Relaxed structures from a DFT study of cyclo[C(CH2CH3)(SiH2)CHCHCHCH] adsorbed on Ni-terminated δ-Ni2Si(100) (axes b < a < c)

They can include metastable forms and reference structures, such as a clean host or a free molecule. Learned potentials proposed many of the starting structures, and made any amorphous part.

A slab (C7H11Ni48Si25), relaxed in rev-vdW-DF2 with the first 32 atoms held:
91
Lattice="10.2355 0 0 -0.551 10.2207 0 0 0 25" pbc="T T F"
Ni 0.311 1.679 6
Ni 7.85 4.234 6
Ni 5.154 6.789 6
Ni 2.457 9.344 6
Ni 4.737 0.949 6.646
Ni 2.041 3.504 6.646
Ni 9.58 6.059 6.646
Ni 6.883 8.614 6.646
Si 9.008 0.055 6.872
Si 6.311 2.61 6.872
Si 3.615 5.165 6.872
Si 0.918 7.72 6.872
Si 2.542 1.332 7.232
Si -0.155 3.887 7.232
Si 7.384 6.443 7.232
Si 4.687 8.998 7.232
Ni 8.507 2.226 7.459
Ni 5.81 4.782 7.459
Ni 3.114 7.337 7.459
Ni 0.417 9.892 7.459
Ni 6.777 0.401 8.104
Ni 4.081 2.956 8.104
Ni 1.384 5.511 8.104
Ni 8.923 8.067 8.104
Ni 0.762 2.154 8.508
Ni 8.3 4.709 8.508
Ni 5.604 7.264 8.508
Ni 2.907 9.819 8.508
Ni 9.268 0.329 9.154
Ni 6.571 2.884 9.154
Ni 3.874 5.439 9.154
Ni 1.178 7.994 9.154
Si 4.993 1.219 9.305
Si 2.289 3.784 9.343
Si 7.152 8.879 9.318
Si 9.838 6.326 9.361
Si 6.056 5.045 9.716
Si 8.739 2.482 9.771
Si 3.35 7.583 9.787
Si 0.66 10.144 9.789
Ni 2.792 1.6 9.932
Ni 7.623 6.686 9.939
Ni 4.933 9.245 9.906
Ni 0.071 4.128 9.966
Ni 1.774 5.982 10.517
Ni 9.368 8.495 10.524
Ni 7.229 0.836 10.561
Ni 4.539 3.491 10.636
Ni 2.525 9.412 11.04
Ni 0.302 1.71 11.062
Ni 7.773 4.25 11.062
Ni 5.192 6.72 11.078
Ni 4.744 0.939 11.534
Ni 6.846 8.58 11.536
Ni 2.036 3.45 11.574
Ni 9.534 5.999 11.597
Si 6.256 2.581 12.008
Si 3.56 5.121 12.069
Si 8.416 10.202 12.145
Ni 3.07 7.329 12.204
Si 4.677 8.968 12.232
Ni 0.42 9.847 12.216
Si 2.554 1.312 12.267
Ni 8.456 2.206 12.347
Si -0.174 3.84 12.316
Si 7.356 6.42 12.258
Si 0.828 7.621 12.295
Ni 5.818 4.778 12.686
Ni 1.371 5.452 12.856
Ni 8.87 8.04 12.868
Ni 6.767 0.336 12.951
Ni 4.1 2.897 13.027
Si 7.59 1.857 14.427
H 6.757 0.408 14.559
C 5.037 4.994 14.639
C 6.352 4.49 14.719
H 4.752 6.045 14.708
C 4.091 3.88 14.841
H 7.225 5.113 14.925
C 4.835 2.694 15.001
H 3.039 4.021 15.092
C 6.302 3.054 15.218
H 8.67 1.625 15.445
H 4.419 1.764 15.388
C 6.571 3.12 16.764
H 7.599 3.494 16.914
H 7.058 1.015 17.137
H 5.892 3.883 17.185
H 5.358 1.433 17.447
C 6.39 1.803 17.517
H 6.621 1.944 18.582

A slab (C7H11Ni48Si25), relaxed in rev-vdW-DF2 with the first 32 atoms held:
91
Lattice="10.2355 0 0 -0.551 10.2207 0 0 0 25" pbc="T T F"
Ni 0.311 1.679 6
Ni 7.85 4.234 6
Ni 5.154 6.789 6
Ni 2.457 9.344 6
Ni 4.737 0.949 6.646
Ni 2.041 3.504 6.646
Ni 9.58 6.059 6.646
Ni 6.883 8.614 6.646
Si 9.008 0.055 6.872
Si 6.311 2.61 6.872
Si 3.615 5.165 6.872
Si 0.918 7.72 6.872
Si 2.542 1.332 7.232
Si -0.155 3.887 7.232
Si 7.384 6.443 7.232
Si 4.687 8.998 7.232
Ni 8.507 2.226 7.459
Ni 5.81 4.782 7.459
Ni 3.114 7.337 7.459
Ni 0.417 9.892 7.459
Ni 6.777 0.401 8.104
Ni 4.081 2.956 8.104
Ni 1.384 5.511 8.104
Ni 8.923 8.067 8.104
Ni 0.762 2.154 8.508
Ni 8.3 4.709 8.508
Ni 5.604 7.264 8.508
Ni 2.907 9.819 8.508
Ni 9.268 0.329 9.154
Ni 6.571 2.884 9.154
Ni 3.874 5.439 9.154
Ni 1.178 7.994 9.154
Si 2.295 3.772 9.325
Si 7.15 8.896 9.318
Si 4.997 1.233 9.351
Si 9.849 6.334 9.351
Si 6.067 5.049 9.706
Si 3.367 7.608 9.705
Si 8.724 2.482 9.803
Si 0.661 10.123 9.803
Ni 2.788 1.582 9.938
Ni 0.081 4.147 9.938
Ni 7.632 6.694 9.913
Ni 4.926 9.259 9.913
Ni 7.182 0.844 10.579
Ni 4.629 3.447 10.59
Ni 1.844 6.086 10.59
Ni 9.344 8.494 10.579
Ni 0.329 1.698 11.047
Ni 5.093 6.725 11.004
Ni 7.718 4.244 11.121
Ni 2.475 9.212 11.121
Ni 1.992 3.452 11.542
Ni 6.778 8.503 11.538
Ni 4.705 0.938 11.589
Ni 9.571 6.026 11.589
Si 3.548 5.095 11.926
Si 8.4 10.215 12.037
Si 7.373 6.34 12.192
Si 4.585 8.981 12.192
Si 2.52 1.299 12.27
Ni 8.462 2.193 12.257
Si 6.22 2.58 12.283
Si -0.186 3.863 12.27
Si 0.893 7.627 12.283
Ni 0.386 9.845 12.257
Ni 5.715 4.871 12.723
Ni 3.208 7.246 12.723
Ni 3.997 2.963 12.898
Ni 1.396 5.428 12.898
Ni 6.727 0.304 12.962
Ni 8.83 8.011 12.962
Si 6.805 8.531 13.862
C 4.629 5.148 14.495
C 3.544 6.177 14.496
H 8.327 8.343 14.499
H 6.532 10.04 14.5
C 5.89 5.824 14.563
C 4.151 7.472 14.564
C 5.648 7.311 14.832
H 4.451 4.171 14.966
H 6.767 5.351 15.017
H 2.578 5.946 14.967
H 3.632 8.323 15.017
C 5.929 7.603 16.348
H 7.008 7.451 16.525
H 5.733 8.675 16.527
H 5.333 5.695 17.246
H 4.048 6.924 17.241
C 5.131 6.77 17.352
H 5.405 7.062 18.377

A slab (C7H11Ni48Si25), relaxed in rev-vdW-DF2 with the first 32 atoms held:
91
Lattice="10.2355 0 0 -0.551 10.2207 0 0 0 25" pbc="T T F"
Ni 0.311 1.679 6
Ni 7.85 4.234 6
Ni 5.154 6.789 6
Ni 2.457 9.344 6
Ni 4.737 0.949 6.646
Ni 2.041 3.504 6.646
Ni 9.58 6.059 6.646
Ni 6.883 8.614 6.646
Si 9.008 0.055 6.872
Si 6.311 2.61 6.872
Si 3.615 5.165 6.872
Si 0.918 7.72 6.872
Si 2.542 1.332 7.232
Si -0.155 3.887 7.232
Si 7.384 6.443 7.232
Si 4.687 8.998 7.232
Ni 8.507 2.226 7.459
Ni 5.81 4.782 7.459
Ni 3.114 7.337 7.459
Ni 0.417 9.892 7.459
Ni 6.777 0.401 8.104
Ni 4.081 2.956 8.104
Ni 1.384 5.511 8.104
Ni 8.923 8.067 8.104
Ni 0.762 2.154 8.508
Ni 8.3 4.709 8.508
Ni 5.604 7.264 8.508
Ni 2.907 9.819 8.508
Ni 9.268 0.329 9.154
Ni 6.571 2.884 9.154
Ni 3.874 5.439 9.154
Ni 1.178 7.994 9.154
Si 4.996 1.222 9.346
Si 2.316 3.773 9.326
Si 9.841 6.335 9.263
Si 7.137 8.904 9.326
Si 8.754 2.491 9.725
Si 6.061 5.042 9.725
Si 3.354 7.563 9.8
Si 0.63 10.145 9.8
Ni 2.779 1.587 9.933
Ni 0.095 4.127 9.879
Ni 7.61 6.705 9.879
Ni 4.929 9.248 9.933
Ni 7.295 0.911 10.595
Ni 4.562 3.5 10.595
Ni 1.812 5.909 10.577
Ni 9.297 8.515 10.576
Ni 2.461 9.348 11.038
Ni 0.206 1.692 11.117
Ni 7.796 4.177 11.088
Ni 5.172 6.685 11.117
Ni 9.507 5.982 11.429
Ni 4.658 0.865 11.56
Ni 2.047 3.479 11.556
Ni 6.858 8.62 11.556
Si 0.837 7.635 12.014
Si 6.18 2.472 12.051
Si -0.104 3.824 12.154
Si 7.317 6.49 12.153
Ni 3.063 7.286 12.25
Ni 0.368 9.839 12.25
Si 2.479 1.301 12.261
Si 3.542 5.076 12.302
Si 4.66 8.934 12.261
Si 8.371 10.199 12.302
Ni 8.456 2.258 12.645
Ni 5.843 4.732 12.644
Ni 6.69 0.356 12.897
Ni 4.041 2.867 12.897
Ni 1.228 5.517 12.978
Ni 8.936 7.912 12.978
Si 7.87 4.256 13.537
H 8.062 2.649 14.145
H 6.255 4.361 14.145
C 0.152 5.171 14.729
C 8.648 6.82 14.729
C 8.868 5.309 14.832
C 0.743 6.458 14.786
C -0.334 7.478 14.786
H 0.63 4.278 15.141
H 7.731 7.249 15.141
H 1.728 6.673 15.204
H -0.172 8.474 15.204
C 8.392 4.808 16.234
H 8.576 3.721 16.291
H 7.297 4.941 16.293
H -0.097 5.35 17.436
C 9.05 5.496 17.432
H 8.856 6.578 17.435
H 8.651 5.08 18.368

A slab (C7H11Ni48Si25), relaxed in rev-vdW-DF2 with the first 32 atoms held:
91
Lattice="10.2355 0 0 -0.551 10.2207 0 0 0 25" pbc="T T F"
Ni 0.311 1.679 6
Ni 7.85 4.234 6
Ni 5.154 6.789 6
Ni 2.457 9.344 6
Ni 4.737 0.949 6.646
Ni 2.041 3.504 6.646
Ni 9.58 6.059 6.646
Ni 6.883 8.614 6.646
Si 9.008 0.055 6.872
Si 6.311 2.61 6.872
Si 3.615 5.165 6.872
Si 0.918 7.72 6.872
Si 2.542 1.332 7.232
Si -0.155 3.887 7.232
Si 7.384 6.443 7.232
Si 4.687 8.998 7.232
Ni 8.507 2.226 7.459
Ni 5.81 4.782 7.459
Ni 3.114 7.337 7.459
Ni 0.417 9.892 7.459
Ni 6.777 0.401 8.104
Ni 4.081 2.956 8.104
Ni 1.384 5.511 8.104
Ni 8.923 8.067 8.104
Ni 0.762 2.154 8.508
Ni 8.3 4.709 8.508
Ni 5.604 7.264 8.508
Ni 2.907 9.819 8.508
Ni 9.268 0.329 9.154
Ni 6.571 2.884 9.154
Ni 3.874 5.439 9.154
Ni 1.178 7.994 9.154
Si 5.005 1.23 9.322
Si 9.834 6.327 9.325
Si 2.301 3.787 9.35
Si 7.152 8.889 9.352
Si 3.37 7.604 9.707
Si 0.67 10.164 9.702
Si 8.752 2.456 9.803
Si 6.029 5.038 9.801
Ni 2.78 1.592 9.916
Ni 0.092 4.136 9.937
Ni 7.621 6.703 9.938
Ni 4.935 9.25 9.914
Ni 7.2 0.828 10.579
Ni 4.486 3.4 10.574
Ni 1.931 6.002 10.588
Ni 9.383 8.644 10.592
Ni 7.87 4.252 11.046
Ni 2.392 9.283 11.004
Ni 0.329 1.541 11.125
Ni 5.026 6.801 11.117
Ni 4.633 0.835 11.544
Ni 9.531 6.006 11.543
Ni 2.007 3.489 11.588
Ni 6.874 8.582 11.591
Si 0.849 7.65 11.927
Si 6.257 2.55 12.03
Si 2.441 1.312 12.197
Si 4.676 8.897 12.194
Ni 8.477 2.179 12.258
Si -0.176 3.853 12.27
Ni 5.766 4.749 12.253
Si 3.524 5.132 12.274
Si 7.352 6.418 12.27
Si 8.433 10.182 12.289
Ni 3.019 7.423 12.706
Ni 0.514 9.798 12.737
Ni 1.301 5.516 12.896
Ni 8.934 7.982 12.899
Ni 6.684 0.348 12.965
Ni 4.033 2.861 12.952
Si 4.663 0.874 13.877
H 6.183 0.685 14.508
H 4.417 2.4 14.475
C 1.951 7.695 14.49
C 3.211 8.378 14.534
C 0.862 8.717 14.508
C 1.46 10.015 14.574
C 2.961 9.862 14.838
H 1.482 0.64 15.021
H 1.787 6.718 14.965
H 4.092 7.911 14.985
H -0.103 8.478 14.975
C 3.209 10.007 16.381
H 4.177 1.925 16.633
H 4.256 9.722 16.58
H 2.46 1.506 16.79
H 2.58 9.247 16.879
C 3.482 1.157 16.998
H 3.595 1.099 18.09

A slab (C7H11Ni48Si25), relaxed in rev-vdW-DF2 with the first 32 atoms held:
91
Lattice="10.2355 0 0 -0.551 10.2207 0 0 0 25" pbc="T T F"
Ni 0.311 1.679 6
Ni 7.85 4.234 6
Ni 5.154 6.789 6
Ni 2.457 9.344 6
Ni 4.737 0.949 6.646
Ni 2.041 3.504 6.646
Ni 9.58 6.059 6.646
Ni 6.883 8.614 6.646
Si 9.008 0.055 6.872
Si 6.311 2.61 6.872
Si 3.615 5.165 6.872
Si 0.918 7.72 6.872
Si 2.542 1.332 7.232
Si -0.155 3.887 7.232
Si 7.384 6.443 7.232
Si 4.687 8.998 7.232
Ni 8.507 2.226 7.459
Ni 5.81 4.782 7.459
Ni 3.114 7.337 7.459
Ni 0.417 9.892 7.459
Ni 6.777 0.401 8.104
Ni 4.081 2.956 8.104
Ni 1.384 5.511 8.104
Ni 8.923 8.067 8.104
Ni 0.762 2.154 8.508
Ni 8.3 4.709 8.508
Ni 5.604 7.264 8.508
Ni 2.907 9.819 8.508
Ni 9.268 0.329 9.154
Ni 6.571 2.884 9.154
Ni 3.874 5.439 9.154
Ni 1.178 7.994 9.154
Si 2.31 3.768 9.32
Si 9.835 6.329 9.301
Si 7.132 8.895 9.344
Si 4.996 1.216 9.361
Si 0.663 10.156 9.716
Si 8.743 2.473 9.787
Si 6.053 5.034 9.789
Si 3.346 7.592 9.77
Ni 2.782 1.577 9.939
Ni 0.091 4.136 9.906
Ni 7.633 6.711 9.931
Ni 4.914 9.239 9.966
Ni 7.168 0.871 10.517
Ni 4.526 3.386 10.524
Ni 1.838 5.945 10.561
Ni 9.38 8.602 10.635
Ni 7.918 4.302 11.04
Ni 0.351 1.612 11.076
Ni 5.147 6.822 11.061
Ni 2.383 9.363 11.06
Ni 2.003 3.472 11.54
Ni 9.586 6.05 11.528
Ni 4.694 0.89 11.598
Ni 6.882 8.56 11.577
Si 0.865 7.692 12
Si 8.956 0.011 12.069
Ni 8.465 2.218 12.203
Si -0.167 3.86 12.231
Ni 5.813 4.738 12.217
Si 3.572 5.092 12.151
Si 2.517 1.311 12.257
Si 6.223 2.513 12.296
Si 7.4 6.422 12.269
Ni 3.066 7.317 12.344
Si 4.671 8.951 12.318
Ni 0.429 9.89 12.682
Ni 6.767 0.344 12.856
Ni 4.03 2.931 12.869
Ni 1.368 5.453 12.951
Ni 8.953 8.004 13.029
Si 2.203 6.973 14.421
H 1.337 5.542 14.56
C -0.352 10.114 14.63
H 10.141 0.943 14.692
C 0.966 9.622 14.723
C 8.945 8.993 14.836
H 2.385 0.033 14.925
C 9.699 7.816 15.009
H 7.893 9.128 15.089
C 0.928 8.187 15.217
H 9.297 6.887 15.419
H 3.261 6.707 15.454
C 1.249 8.17 16.756
H 2.293 8.506 16.882
H 1.225 7.12 17.096
H 0.343 10.071 17.359
H 9.53 8.659 17.616
C 0.335 9.01 17.648
H 0.677 8.946 18.691
